Relaxed surfaces of Ba4Fe4O11 (Cmmm)

Miller indices refer to the conventional cell with roughly a = 11.4 Å, b = 8.0 Å, c = 5.7 Å. A slab's termination, or an adsorbate's site, needn't be the most stable one. Unless it was free, the lattice is the bulk crystal's, which may come from another functional.

A (111) slab (12 Ba, 12 Fe and 33 O atoms, net moment 2 μB), relaxed in r2SCAN with the first 23 atoms held:
57
Lattice="6.8865 0 0 2.2045 8.5907 0 0 0 29.0504" pbc="T T F"
O 2.514 3.771 12.092
O 6.953 8.308 12.144
Ba 2.386 1.066 12.7
O 7.013 5.405 12.662
Fe 5.926 1.003 12.753
O 6.877 2.593 13.129
O 4.658 6.86 13.357
O 2.36 8.441 13.741
Fe 1.165 4.098 13.782
Ba 4.657 4.122 13.761
O 4.748 1.407 14.117
O 2.514 5.718 14.364
Fe 3.441 7.268 14.745
O 2.362 2.871 14.833
Ba 7 7.217 14.789
O 6.877 4.512 15.369
O 4.658 8.577 15.362
Fe 3.51 1.617 15.907
Ba 6.999 1.645 15.883
O 2.514 7.407 16.336
O 4.748 3.354 16.389
O 4.808 0.451 16.906
Ba 2.386 4.702 16.944
O 7.093 6.798 7.472
Ba 4.796 5.906 8.494
Fe 8.218 6.356 8.667
O 2.557 7.756 8.694
O 2.37 4.946 9.2
O 4.802 3.131 9.294
Ba 4.62 0.584 9.384
Fe 1.248 0.39 9.795
O 2.263 1.922 9.792
O 7.032 6.317 9.992
Fe 3.391 3.716 10.335
O 4.705 7.81 10.538
Ba 7.038 3.592 10.576
O 6.795 0.872 11.048
O 4.678 5.129 11.053
Fe 5.748 6.566 11.736
Ba 2.364 6.537 11.754
Fe 5.949 4.633 16.973
O 6.841 6.177 17.354
O 2.491 1.916 17.61
O 7.036 3.509 17.986
Ba 4.671 7.848 18.052
Fe 8.069 7.846 18.129
O 4.732 5.111 18.387
O 0.26 0.761 18.534
Fe 1.188 2.298 19.002
O 2.422 6.433 19.156
Ba 4.822 2.093 19.309
O 6.897 8.003 19.506
O 2.48 3.658 19.612
Fe 3.485 5.121 19.773
Ba 6.979 5.325 20.162
O 7.183 2.55 20.424
O 4.546 4.783 21.027

A (110) slab (8 Ba, 8 Fe and 22 O atoms), relaxed in r2SCAN with the first 11 atoms held:
38
Lattice="5.5889 0 0 0 6.8865 0 0 0 28.8483" pbc="T T F"
O 1.32 4.433 12.901
O 4.269 4.433 12.901
Fe 0 5.65 13.494
Ba 0 2.091 13.563
O 2.794 2.078 13.554
O 1.299 6.577 14.424
O 4.29 6.577 14.424
Ba 2.794 4.434 15.244
Fe 2.794 1.039 15.276
O 1.32 2.214 15.994
O 4.269 2.214 15.994
O 2.781 4.504 7.733
Ba 2.794 2.21 8.728
Fe 2.794 5.701 9.009
O 1.33 6.859 9.411
O 4.265 6.857 9.407
Fe 0.001 0.91 10.336
Ba 0 4.478 10.402
O 2.797 4.474 10.491
O 1.287 2.125 10.889
O 4.306 2.123 10.887
O 0 6.708 11.908
Ba 2.795 6.807 12.037
Fe 2.793 3.395 12.096
Ba 5.574 6.724 16.841
O 2.776 6.766 16.81
Fe 0.01 3.2 16.969
O 1.288 4.4 17.507
O 4.311 4.355 17.524
Ba 2.807 2.114 18.501
O 0.057 2.112 18.56
Fe 2.729 5.573 18.594
O 4.184 6.66 19.339
O 1.336 6.711 19.441
Fe 5.518 0.823 19.879
O 2.725 4.293 19.862
Ba 5.495 4.326 20.186
O 4.985 1.826 21.102

A (201) slab (12 Ba, 12 Fe and 33 O atoms, net moment 2 μB), relaxed in r2SCAN with the first 19 atoms held:
57
Lattice="8.0303 0 0 -4.0152 7.9081 0 0 0 25.8348" pbc="T T F"
O 0 0.038 11.854
O 2.099 2.108 11.9
O 5.931 2.108 11.9
Fe -1.885 3.943 11.903
Fe 1.885 3.943 11.903
O 0 3.958 11.888
O -2.112 5.819 11.894
O 2.112 5.819 11.894
O 0 7.855 11.945
Fe -2.01 7.833 11.967
Fe 2.01 7.833 11.967
O 2.099 3.944 13.737
O 5.931 3.944 13.737
Ba 0 2.002 13.842
Ba 4.015 1.942 13.902
Ba 0 5.896 13.902
Ba 4.015 5.895 13.903
O -2.112 7.904 13.981
O 2.112 7.904 13.981
O 0.558 7.793 7.765
O 2.09 1.762 7.862
O 6.1 2.213 7.896
O 0.575 4.036 7.922
O 3.839 4.032 7.888
O -1.994 5.897 7.899
O 3.864 7.836 7.878
Fe -2.285 7.803 8.019
Fe 6.146 0.401 8.064
Fe 2.156 3.504 8.101
Fe 5.717 4.021 8.072
Ba 0.011 5.95 9.74
Ba 4.02 1.803 9.917
Ba 0.011 2.005 9.938
Ba 3.98 5.988 9.91
O -1.997 7.876 9.914
O 2.035 7.902 9.895
O 5.875 3.963 10.047
O 2.202 3.927 10.051
O 4.015 0.004 15.937
O 1.894 1.855 15.879
O 6.136 1.854 15.879
Fe 2.013 3.912 15.915
O 4.015 3.884 15.892
Fe 6.017 3.913 15.914
O 0 4.008 15.85
O -2.095 6.042 15.884
O 2.095 6.042 15.885
Fe -1.911 7.898 15.858
Fe 1.91 7.898 15.86
Ba 4.015 2.005 17.72
Ba -0.001 5.868 17.703
O -2.201 7.895 17.673
O 2.2 7.895 17.673
Ba 0 2.058 17.778
Ba 4.016 5.819 17.781
O 2.001 3.939 17.866
O 6.029 3.939 17.866

A (312) slab (20 Ba, 20 Fe and 55 O atoms, net moment 1.1 μB), relaxed in r2SCAN with the first 38 atoms held:
95
Lattice="8.8691 0 0 1.9238 13.1414 0 0 0 27.5466" pbc="T T F"
O 6.156 12.399 11.684
O 0.857 5.814 11.804
Ba 7.074 5.04 11.967
Fe 7.998 11.638 12.001
O 4.467 4.203 12.057
O 9.988 10.756 12.209
O 7.191 9.851 12.446
Ba 1.785 3.288 12.455
Fe 2.657 9.782 12.52
O 4.433 9.163 12.705
O 8.003 2.578 12.825
Ba 5.257 1.625 13.043
O 1.817 8.169 13.013
Fe 6.183 8.229 13.077
O 2.566 0.633 13.183
O 8.087 7.185 13.335
Fe 9.82 6.577 13.531
O 5.292 6.503 13.598
Ba 10.706 13.059 13.582
O 2.521 5.571 13.839
O 8.015 12.127 13.958
Ba 5.362 11.353 14.121
Fe 4.362 4.81 14.155
O 2.755 10.516 14.211
O 6.352 3.927 14.363
O 3.555 3.022 14.601
Ba 8.942 9.601 14.61
Fe 7.89 2.954 14.674
O 0.798 2.334 14.86
O 6.292 8.891 14.979
O 7.051 1.34 15.167
Fe 2.547 1.4 15.231
Ba 3.545 7.938 15.197
O 9.724 6.946 15.338
O 4.451 0.357 15.49
Ba 7.071 6.231 15.736
Fe 8.108 12.89 15.685
O 3.58 12.816 15.752
O 8.578 11.663 7.653
O 10.076 9.405 8.387
Fe 8.377 10.15 8.394
O 7.166 8.805 8.586
O 4.445 7.862 8.932
Fe 2.587 8.297 8.98
Ba 5.214 0.23 9.258
Fe 6.279 7.268 9.257
O 1.751 6.692 9.37
O 7.732 6.142 9.451
O 4.84 4.829 9.588
Ba 1.854 11.871 9.725
O 4.442 12.547 9.795
Fe 9.361 5.407 9.893
O 8.025 10.919 10.017
O 8.997 3.602 10.298
Ba 5.393 10.104 10.323
O 6.325 2.527 10.365
Fe 4.711 3.409 10.461
O 2.758 9.396 10.636
O 3.601 1.957 10.666
Fe 8.079 2.042 10.968
Ba 8.877 8.431 10.967
O 6.192 7.563 11.125
O 0.843 0.911 11.156
O 7.014 0.08 11.305
Fe 2.643 0.31 11.316
Ba 3.633 6.638 11.38
O 9.668 11.884 16.003
O 4.396 5.261 16.156
Fe 2.69 11.142 16.347
O 8.036 3.712 16.431
Ba 1.83 4.527 16.351
O 4.645 10.272 16.546
Ba 5.215 2.726 16.828
Fe 6.205 9.303 16.828
O 1.872 9.357 16.773
O 7.945 8.661 17.015
O 2.623 1.941 17.053
O 5.383 7.68 17.311
Ba 8.805 1.088 17.375
O 6.028 0.019 17.464
Fe 9.825 7.699 17.493
O 2.745 6.765 17.631
Ba 5.283 12.556 17.824
Fe 4.474 6.129 17.919
O 8.759 5.923 17.991
Fe 7.768 4.405 18.146
O 6.072 5.066 18.202
O 2.707 11.68 18.177
Ba 8.99 10.816 18.365
O 6.33 10.044 18.5
Ba 3.483 9.064 18.908
O 7.774 2.936 18.99
O 9.699 8.421 19.188
Ba 7.154 7.505 19.387
O 4.53 6.677 19.548

A (311) slab (16 Ba, 16 Fe and 44 O atoms, net moment 2 μB), relaxed in r2SCAN with the first 29 atoms held:
76
Lattice="8.8691 0 0 -0.1136 9.7831 0 0 0 27.2077" pbc="T T F"
O 7.868 2.373 11.486
O 8.003 7.184 11.642
Ba 1.785 6.406 11.833
Fe 6.298 1.414 11.92
O 1.77 1.514 11.921
O 4.467 5.456 12.139
O 4.565 0.828 12.175
Ba 7.074 4.768 12.624
O 7.051 9.66 12.582
Fe 2.547 9.657 12.67
O 0.857 4.08 13.013
O 0.798 8.711 13.008
Ba 3.549 3.131 13.346
O 3.555 8.023 13.268
Fe 7.89 8.123 13.278
O 6.202 2.331 13.52
O 6.352 7.187 13.688
Ba 0.023 1.494 14.07
Fe 4.362 6.387 14.115
O 2.521 5.607 14.38
O 2.77 0.634 14.536
Ba 5.307 9.64 14.727
Fe 0.95 4.648 14.814
O 5.292 4.748 14.815
O 7.989 8.69 15.033
O 8.087 4.062 15.069
O 1.817 3.111 15.476
Ba 1.727 8.002 15.518
Fe 6.183 3.108 15.564
O 6.888 0.909 7.48
Ba 1.925 4.797 8.352
O 4.221 9.007 8.464
Fe 6.068 9.457 8.489
O 1.293 7.562 8.715
Ba 7.141 3.023 8.832
O 4.478 3.817 8.916
Fe 2.868 8.049 9.122
O 7.061 7.977 9.082
O 0.937 2.418 9.348
O 3.557 6.432 9.612
Ba 3.504 1.542 9.706
Fe 7.673 6.435 9.899
O 0.032 5.048 9.982
O 6.179 0.855 10.139
O 6.16 5.353 10.158
Ba -0.036 9.681 10.284
Fe 4.396 4.857 10.356
O 2.544 8.918 10.68
O 2.747 4.003 10.797
Fe 0.908 3.051 11.112
Ba 5.25 8.011 11.254
O 4.466 2.184 15.944
O 4.349 7.243 15.968
O 7.165 1.542 16.181
Fe 2.675 1.559 16.192
Ba 7.041 6.496 16.174
O 0.808 5.6 16.406
O 1.137 0.636 16.591
Ba 3.545 4.747 17.023
Fe 7.884 9.63 17.125
O 5.967 8.861 17.25
O 6.245 3.897 17.625
Ba 0.13 3.111 17.674
O 0.001 7.995 17.694
Fe 4.439 7.92 17.795
O 2.81 1.997 17.926
O 2.532 7.355 17.956
Fe 0.914 6.391 18.204
Ba 5.5 1.374 18.422
O 5.201 6.372 18.577
O 8.106 0.8 18.693
O 1.712 5.065 18.895
Fe 6.472 5.198 18.884
O 8.158 5.719 18.868
O 4.099 9.06 19.04
Ba 1.567 9.611 19.104

A (001) slab (8 Ba, 8 Fe and 22 O atoms, net moment 2 μB), relaxed in r2SCAN with the first 15 atoms held:
38
Lattice="6.8865 0 0 -2.2045 6.5242 0 0 0 26.9988" pbc="T T F"
O 4.556 1.673 12.014
Fe -1.032 3.208 12.014
Ba 2.365 3.245 12.014
O 0.115 4.86 12.014
Ba -2.18 6.506 12.014
Fe 1.312 6.475 12.014
O 2.168 0.802 13.51
O 0.024 2.325 13.489
O 4.616 4.214 13.51
O 2.487 5.757 13.489
Fe 1.241 1.732 14.809
Ba 4.568 1.664 14.809
O 2.322 3.276 14.809
Fe 3.438 4.794 14.809
Ba 0.092 4.876 14.809
O 2.291 5.644 8.015
O 0.276 0.378 8.681
O 2.326 3.136 8.911
Ba 4.685 1.512 9.182
Fe 3.132 4.753 9.2
Ba -0.074 5.038 9.16
Fe 1.212 1.713 9.406
O 4.549 4.12 10.127
O 2.366 0.77 10.549
O -0.041 2.522 10.529
O 2.432 5.686 10.623
O 4.616 4.299 16.047
O 2.615 5.82 16.127
O -0.052 2.291 16.218
O 2.201 0.787 16.305
Fe 1.26 6.368 17.27
O 0.447 4.824 17.63
Fe -0.602 3.201 17.811
Ba 2.695 3.108 17.855
Ba 4.701 6.413 17.911
O 4.344 1.066 18.115
O 5.007 3.874 18.744
O 0.352 2.282 18.884

A (110) slab (8 Ba, 8 Fe and 22 O atoms, net moment 1 μB), relaxed in r2SCAN with the first 11 atoms held:
38
Lattice="5.5889 0 0 0 6.8865 0 0 0 28.8483" pbc="T T F"
O 1.299 6.577 12.855
O 4.29 6.577 12.855
Fe 2.794 1.039 13.706
Ba 2.794 4.434 13.675
O 1.32 2.214 14.424
O 4.269 2.214 14.424
Ba 0 6.705 15.305
O 2.794 6.729 15.322
Fe 0 3.165 15.387
O 1.299 4.343 15.968
O 4.29 4.343 15.968
O 5.193 0.07 7.703
Ba 5.518 4.48 8.706
Fe 5.547 1.105 8.982
O 2.742 4.439 9.076
O 1.33 2.127 9.516
O 4.194 2.136 9.503
O 0.037 6.673 10.317
Fe 2.751 3.278 10.399
Ba 2.803 6.709 10.44
O 1.295 4.39 11.415
O 4.287 4.414 11.37
Fe 0.004 5.599 11.933
O 2.788 2.068 12.001
Ba 5.578 2.069 12.028
Ba 2.799 2.09 16.849
O 0.009 2.068 16.962
Fe 2.798 5.616 16.951
O 1.382 6.623 17.942
O 4.243 6.604 17.92
O 2.751 4.294 18.405
Fe 0.031 1.001 18.478
Ba 5.581 4.308 18.501
O 4.257 1.93 19.513
O 1.435 2.009 19.529
Fe 2.882 3.133 19.914
Ba 2.846 6.649 20.162
O 3.446 4.344 21.035

A (100) slab (8 Ba, 8 Fe and 22 O atoms), relaxed in r2SCAN with the first 15 atoms held:
38
Lattice="5.5889 0 0 0 8.0303 0 0 0 26.9898" pbc="T T F"
Ba 0 0 11.977
O 2.794 0 11.962
Fe 2.794 2.005 12.122
Ba 0 4.015 12.062
O 2.794 4.015 12.091
Fe 2.794 6.026 12.122
O 1.32 1.903 13.495
O 4.269 1.903 13.495
O 1.32 6.127 13.495
O 4.269 6.127 13.495
Fe 0 2.13 14.829
O 0 4.015 14.808
Fe 0 5.9 14.829
Ba 2.794 0 14.861
Ba 2.794 4.015 14.86
O 1.258 2.2 7.987
O 4.359 5.811 7.99
Ba 2.798 4.015 9.095
O 0.008 8.027 9.097
Ba 2.803 8.028 9.119
Fe 0.237 1.82 9.295
Fe 5.371 6.204 9.303
O 4.285 2.155 10.154
O 1.318 5.877 10.177
O 1.415 2.094 10.601
O 4.181 5.938 10.607
O 4.304 1.775 16.14
O 1.31 6.167 16.161
O 1.41 1.901 16.372
O 4.167 6.105 16.426
Fe 2.969 2.031 17.536
O 2.79 3.863 17.508
Fe 2.62 6.196 17.532
O 2.78 0.006 17.715
Ba 0.018 4.02 17.749
Ba 5.575 0.035 17.933
O 4.137 2.049 18.795
O 1.5 5.986 18.796

A (312) slab (20 Ba, 20 Fe and 55 O atoms), relaxed in r2SCAN with the first 39 atoms held:
95
Lattice="8.8691 0 0 1.9238 13.1414 0 0 0 27.9534" pbc="T T F"
O 2.68 7.977 11.794
O 6.277 1.388 11.946
Fe 8.009 0.78 12.142
O 3.482 0.706 12.209
Ba 8.896 7.262 12.192
O 2.634 12.915 12.449
O 6.205 6.33 12.569
Ba 3.552 5.555 12.732
O 0.945 4.719 12.822
Fe 4.476 12.154 12.766
O 6.466 11.271 12.974
Ba 7.132 3.803 13.22
O 3.669 10.366 13.212
Fe 8.004 10.298 13.285
O 9.78 9.678 13.471
O 4.482 3.093 13.59
Ba 1.735 2.14 13.808
Fe 2.661 8.744 13.842
O 7.164 8.684 13.778
O 7.913 1.148 13.949
O 4.565 7.701 14.101
Ba 5.261 0.433 14.347
Fe 6.298 7.093 14.296
O 1.77 7.019 14.363
O 7.868 6.086 14.604
O 4.493 12.643 14.723
Fe 0.84 5.325 14.921
Ba 1.84 11.868 14.886
O 8.103 11.032 14.977
O 2.83 4.443 15.129
Fe 4.369 3.469 15.439
O 8.903 3.538 15.366
Ba 5.42 10.116 15.375
O 6.145 2.85 15.625
O 2.77 9.406 15.745
O 3.529 1.856 15.932
Fe 7.894 1.916 15.996
Ba 8.892 8.453 15.963
O 6.202 7.461 16.103
O 8.089 0.605 7.919
O 2.968 11.799 8.604
Fe 10.068 12.229 8.653
O 9.003 10.785 8.916
O 6.255 10.205 9.064
Fe 4.468 10.697 9.105
Ba 6.952 2.558 9.403
O 3.632 9.147 9.414
Fe 7.815 9.285 9.574
O 1.189 7.926 9.701
O 4.511 1.676 9.796
Ba 1.854 0.881 9.943
Fe 2.833 7.652 10.035
O 7.073 7.556 10.081
O 4.254 6.546 10.202
O 8.618 4.796 10.413
Ba 7.149 12.385 10.52
O 9.773 12.993 10.482
Fe 6.011 6.026 10.624
O 4.561 11.577 10.776
O 5.652 4.199 10.941
Ba 1.887 10.534 11.101
O 2.635 3.322 11.164
Fe 0.95 3.932 11.232
O 8.913 2.32 11.414
O 8.105 9.9 11.431
Fe 4.381 2.393 11.474
Ba 5.36 8.992 11.676
O 0.906 0.879 16.268
O 6.985 0.165 16.492
Fe 2.641 0.267 16.458
Ba 3.563 6.775 16.48
O 0.925 5.865 16.764
O 6.13 12.415 16.811
O 4.503 4.216 17.105
Ba 7.123 4.952 17.113
Fe 8.003 11.692 17.089
O 9.984 10.682 17.328
O 7.253 9.95 17.462
Ba 1.673 3.333 17.564
Fe 2.697 9.75 17.66
O 7.906 2.438 17.817
O 4.494 9.117 17.77
Ba 5.278 1.598 18.001
Fe 6.297 8.503 18.221
O 2.528 0.625 18.25
O 1.785 8.081 18.306
Fe 9.564 6.624 18.471
O 7.891 7.327 18.47
Ba 10.635 13.122 18.56
O 8.074 12.205 18.951
O 2.858 10.735 19.128
Ba 5.391 11.365 19.226
O 9.555 5.181 19.349
Ba 8.935 9.759 19.647
O 6.422 9.1 19.893

A (130) slab (16 Ba, 16 Fe and 44 O atoms), relaxed in r2SCAN with the first 29 atoms held:
76
Lattice="5.5889 0 0 0 17.2583 0 0 0 26.2133" pbc="T T F"
O 1.32 1.782 11.384
O 4.269 1.782 11.384
Fe 0 3.133 11.473
Ba 0 11.764 11.6
O 2.794 11.791 11.607
O 1.299 4.343 11.984
O 4.29 4.343 11.984
O 0 14.433 12.239
Fe 2.794 5.914 12.262
Ba 2.794 14.484 12.251
O 1.32 7.273 12.483
O 4.269 7.273 12.483
Ba 0 17.122 12.882
O 2.794 17.107 12.878
Fe 0 8.517 13.014
O 1.299 9.827 13.107
O 4.29 9.827 13.107
Ba 2.794 2.669 13.553
Fe 2.794 11.354 13.569
O 1.32 12.665 13.988
O 4.269 12.665 13.988
Fe 0 14.016 14.077
Ba 0 5.388 14.203
O 2.794 5.416 14.21
O 1.299 15.225 14.587
O 4.29 15.225 14.587
O 0 8.058 14.842
Ba 2.794 8.109 14.854
Fe 2.794 16.796 14.865
O 2.304 5.795 7.818
Fe 2.751 7.185 8.629
Ba 2.799 15.366 8.585
O 1.268 8.207 8.823
O 4.251 8.183 8.805
Fe 5.571 9.571 8.999
O 2.794 0.826 9.113
Ba 5.585 0.945 9.169
O 1.313 10.773 9.424
O 4.242 10.761 9.401
O 5.573 3.507 9.593
Ba 2.768 3.646 9.611
Fe 2.771 12.038 9.764
O 1.399 13.631 9.801
O 4.214 13.637 9.801
Ba 0.019 6.197 10.229
O 2.845 6.265 10.336
Fe 0.002 14.78 10.345
O 1.276 16.166 10.424
O 4.318 16.169 10.425
Fe 2.796 0.5 10.989
Ba 2.794 9.073 11.026
O 1.351 0.935 15.09
O 4.308 0.89 15.085
Ba 0.001 10.758 15.439
O 2.8 10.79 15.408
Fe 0.048 2.127 15.697
O 4.402 3.388 15.706
O 1.405 3.521 15.739
Fe 2.714 5.085 16.212
Ba 2.799 13.551 16.261
O 4.143 6.162 16.462
O 1.207 6.269 16.564
Fe 0.019 7.734 16.689
Ba 0.005 16.289 16.731
O 2.795 16.355 16.676
O 4.153 8.911 17.08
O 1.424 8.96 17.073
Ba 2.825 1.759 17.3
Fe 2.805 10.175 17.323
O 0.003 13.769 17.273
O 0.049 1.745 17.542
O 2.79 4.366 17.822
Ba 5.543 4.472 17.933
O 1.553 11.422 17.92
O 4.088 11.392 17.903
Fe 0.015 12.267 18.226

A (401) slab (20 Ba, 20 Fe and 55 O atoms), relaxed in r2SCAN with the first 34 atoms held:
95
Lattice="8.0303 0 0 -4.0152 12.4998 0 0 0 28.3079" pbc="T T F"
Ba 0 1.267 12.137
Ba 4.015 1.228 12.213
Fe -1.885 7.492 12.185
O 0 7.502 12.166
Fe 1.885 7.492 12.185
O 2.099 5.751 12.762
O 5.931 5.751 12.762
O -2.112 11.907 12.903
O 2.112 11.907 12.903
O 0 3.772 13.374
Fe 2.005 3.701 13.517
O 4.015 3.714 13.489
Fe 6.026 3.701 13.517
Ba 0 9.977 13.464
Ba 4.015 9.977 13.465
O -2.099 8.074 13.925
O 2.099 8.074 13.925
O 1.903 1.767 14.085
O 6.127 1.767 14.085
Ba 0 6.264 14.638
O 4.015 0 14.668
Ba 4.015 6.226 14.715
Fe -1.885 12.49 14.687
Fe 1.885 12.49 14.687
O -2.099 10.749 15.264
O 2.099 10.749 15.264
O 1.903 4.405 15.405
O 6.127 4.405 15.405
O 0 8.77 15.875
Ba 0 2.475 15.966
Ba 4.015 2.475 15.965
Fe -2.005 8.698 16.018
Fe 2.005 8.698 16.018
O 4.015 8.712 15.991
O 2.162 1.763 8.038
O 4.075 6.466 8.19
O -0.378 6.491 8.348
Ba -0.146 12.31 8.471
Ba 0.031 0.001 8.556
Fe 2.365 5.972 8.657
Fe 5.925 6.076 8.665
O -2.031 10.642 9.04
O 1.986 10.649 9.038
O 2.16 4.251 9.068
O 5.824 4.252 9.053
Ba 4.041 8.886 9.546
O -0.029 2.47 9.604
Fe 1.91 2.455 9.599
Ba -0.049 8.744 9.645
O 5.717 1.045 9.757
Fe 6.217 2.707 9.8
O 2.092 0.709 10.307
O 2.105 6.904 10.274
O 5.795 6.916 10.405
Ba 0.092 4.99 10.922
Fe 1.994 11.033 10.918
Fe -2.021 11.216 10.93
O 3.965 11.362 10.875
O 0.023 11.227 10.979
Ba 4.012 4.91 11.08
O 2.065 3.101 11.433
O 5.931 3.096 11.519
O -2.134 9.234 11.549
O 2.17 9.19 11.533
O 6.139 0.551 16.381
O 1.914 0.577 16.454
O -1.913 6.8 16.602
O 1.918 6.798 16.605
Fe 2.111 5.01 17.228
O 4.016 5.01 17.246
Fe 5.923 5.025 17.203
Ba 0.059 11.312 17.191
Ba 3.976 11.26 17.158
O 1.87 3.269 17.836
O 6.171 3.331 17.754
O -1.943 9.411 17.829
O 1.949 9.417 17.842
Fe 1.987 1.08 18.321
O 3.831 1.409 18.448
O 0.089 1.274 18.571
Ba 4.004 7.461 18.577
Ba 0 7.577 18.651
Fe 6.18 1.122 18.935
O 1.852 5.567 18.909
O 6.179 5.568 18.917
O -1.876 11.844 19.107
O 1.87 11.789 19.223
Fe -2.215 10.145 19.506
Ba 4.111 3.652 19.593
Fe 2.259 10.078 19.56
Ba -0.061 3.704 19.701
O 4.036 10.041 19.692
O 6.025 2.211 20.345
O 1.797 8.688 20.358
O -1.616 8.862 20.382

A (101) slab (20 Ba, 20 Fe and 55 O atoms, net moment 1 μB), relaxed in r2SCAN with the first 34 atoms held:
95
Lattice="8.0303 0 0 0 12.5079 0 0 0 28.2998" pbc="T T F"
O 0 1.192 12.436
Fe 2.01 1.164 12.45
Fe 6.02 1.164 12.45
O 4.015 1.307 12.378
Ba 0 7.547 12.385
Ba 4.015 7.471 12.423
O 2.099 9.423 12.9
O 5.931 9.423 12.9
O 1.916 3.257 13.076
O 6.115 3.257 13.076
O 4.015 5.015 13.65
Fe 2.13 4.996 13.659
Fe 5.9 4.996 13.659
Ba 0 11.222 13.673
Ba 4.015 11.221 13.674
O 1.903 6.779 14.244
O 6.127 6.779 14.244
O 2.112 0.595 14.383
O 5.918 0.595 14.383
Ba 0 2.466 14.923
Ba 4.015 2.542 14.885
Fe 2.005 8.667 14.95
O 4.015 8.694 14.936
Fe 6.026 8.667 14.95
O 0 8.81 14.878
O 1.916 4.418 15.4
O 6.115 4.418 15.4
O 2.099 10.76 15.576
O 5.931 10.76 15.576
O 0 0.01 16.15
Ba 0 6.216 16.174
Ba 4.015 6.217 16.173
Fe 1.885 12.499 16.159
Fe 6.146 12.499 16.159
O 1.735 1.248 8.018
O 6.409 1.379 8.019
O 1.962 7.026 8.212
O 4.032 2.608 8.685
Ba 3.947 8.573 8.713
Ba 0.084 8.747 8.767
Fe 2.229 2.611 8.855
Fe 5.829 2.68 8.892
O 1.863 4.338 9.246
O 6.166 4.42 9.307
O 2.207 10.504 9.415
O 5.825 10.505 9.429
Ba 4.016 0.034 9.741
Ba 0.007 0.066 9.739
Fe 1.832 6.147 9.711
O 4.235 6.245 9.923
O 7.921 6.405 9.88
Fe 6.043 6.132 10.085
O 1.916 1.899 10.515
O 6.116 1.911 10.533
O 5.972 8.17 10.475
O 2.123 8.255 10.607
O 0.001 10.043 11.071
Fe 1.92 10.019 11.145
Fe 6.132 10.021 11.127
Ba 0.023 3.726 11.172
Ba 3.974 3.8 11.208
O 2.141 11.802 11.721
O 5.891 11.789 11.722
O 1.898 5.591 11.894
O 6.173 5.596 11.93
O 2.159 1.723 16.794
O 5.857 1.676 16.819
O 6.098 8.151 16.817
O 1.909 8.075 16.874
Ba 3.933 9.885 17.323
O 8.007 3.679 17.424
O 4.118 3.855 17.435
Ba 0.023 9.993 17.401
Fe 6.062 3.51 17.522
Fe 2.002 3.732 17.467
O 1.952 5.661 18.034
O 2.161 11.907 17.956
O 5.934 11.876 18.064
Fe 5.851 7.682 18.614
Ba 0.075 1.216 18.725
O 6.408 5.97 18.701
O 4.044 7.418 18.672
Fe 2.135 7.457 18.731
Ba 3.972 1.341 18.795
O 1.947 9.234 19.201
O 2.068 3.122 19.307
O 6.033 3.063 19.352
O 6.186 9.286 19.448
Fe 2.08 10.987 19.719
Fe 5.734 10.992 19.698
Ba 4.031 5.018 19.788
Ba 0.173 4.814 19.952
O 3.968 11.348 20.091
O 0.414 11.559 20.092
O 1.864 6.768 20.286

A (101) slab (20 Ba, 20 Fe and 55 O atoms, net moment 2 μB), relaxed in r2SCAN with the first 34 atoms held:
95
Lattice="8.0303 0 0 0 12.5079 0 0 0 28.2998" pbc="T T F"
O 0 1.192 12.436
Fe 2.01 1.164 12.45
Fe 6.02 1.164 12.45
O 4.015 1.307 12.378
Ba 0 7.547 12.385
Ba 4.015 7.471 12.423
O 2.099 9.423 12.9
O 5.931 9.423 12.9
O 1.916 3.257 13.076
O 6.115 3.257 13.076
O 4.015 5.015 13.65
Fe 2.13 4.996 13.659
Fe 5.9 4.996 13.659
Ba 0 11.222 13.673
Ba 4.015 11.221 13.674
O 1.903 6.779 14.244
O 6.127 6.779 14.244
O 2.112 0.595 14.383
O 5.918 0.595 14.383
Ba 0 2.466 14.923
Ba 4.015 2.542 14.885
Fe 2.005 8.667 14.95
O 4.015 8.694 14.936
Fe 6.026 8.667 14.95
O 0 8.81 14.878
O 1.916 4.418 15.4
O 6.115 4.418 15.4
O 2.099 10.76 15.576
O 5.931 10.76 15.576
O 0 0.01 16.15
Ba 0 6.216 16.174
Ba 4.015 6.217 16.173
Fe 1.885 12.499 16.159
Fe 6.146 12.499 16.159
O 1.816 1.149 8.03
O 6.476 1.457 8.01
O 1.919 7.194 8.02
O 4.042 2.631 8.681
Ba 3.916 8.593 8.685
Ba 0.079 8.84 8.724
Fe 2.231 2.566 8.82
Fe 5.838 2.712 8.899
O 1.789 4.289 9.126
O 6.176 4.475 9.319
Fe 1.669 6.103 9.404
O 2.187 10.545 9.417
O 5.83 10.518 9.442
Ba 4.007 0.035 9.753
Ba 0.015 0.068 9.758
O 7.865 6.458 9.818
O 4.323 6.248 9.887
Fe 6.054 6.149 10.056
O 1.916 1.914 10.499
O 6.113 1.927 10.525
O 5.966 8.164 10.469
O 2.14 8.303 10.593
Fe 1.917 10.023 11.143
Fe 6.128 10.02 11.132
O 8.025 10.051 11.08
Ba 0.035 3.73 11.192
Ba 3.949 3.823 11.206
O 2.136 11.815 11.727
O 5.885 11.78 11.722
O 6.179 5.602 11.918
O 1.875 5.562 11.956
O 2.159 1.723 16.792
O 5.857 1.676 16.817
O 6.097 8.151 16.817
O 1.908 8.077 16.876
Ba 3.933 9.886 17.324
O 8.001 3.681 17.422
O 4.125 3.857 17.434
Ba 0.023 9.993 17.402
Fe 6.061 3.51 17.523
Fe 1.999 3.739 17.455
O 1.951 5.663 18.033
O 2.16 11.908 17.956
O 5.933 11.878 18.06
Fe 5.85 7.683 18.615
Ba 0.076 1.22 18.723
O 6.408 5.971 18.704
O 4.043 7.418 18.672
Fe 2.135 7.459 18.731
Ba 3.97 1.344 18.793
O 1.95 9.236 19.203
O 2.067 3.125 19.299
O 6.034 3.062 19.351
O 6.184 9.288 19.446
Fe 2.078 10.989 19.718
Fe 5.737 10.996 19.697
Ba 4.029 5.017 19.787
Ba 0.174 4.814 19.951
O 3.969 11.351 20.089
O 0.406 11.555 20.084
O 1.864 6.769 20.287
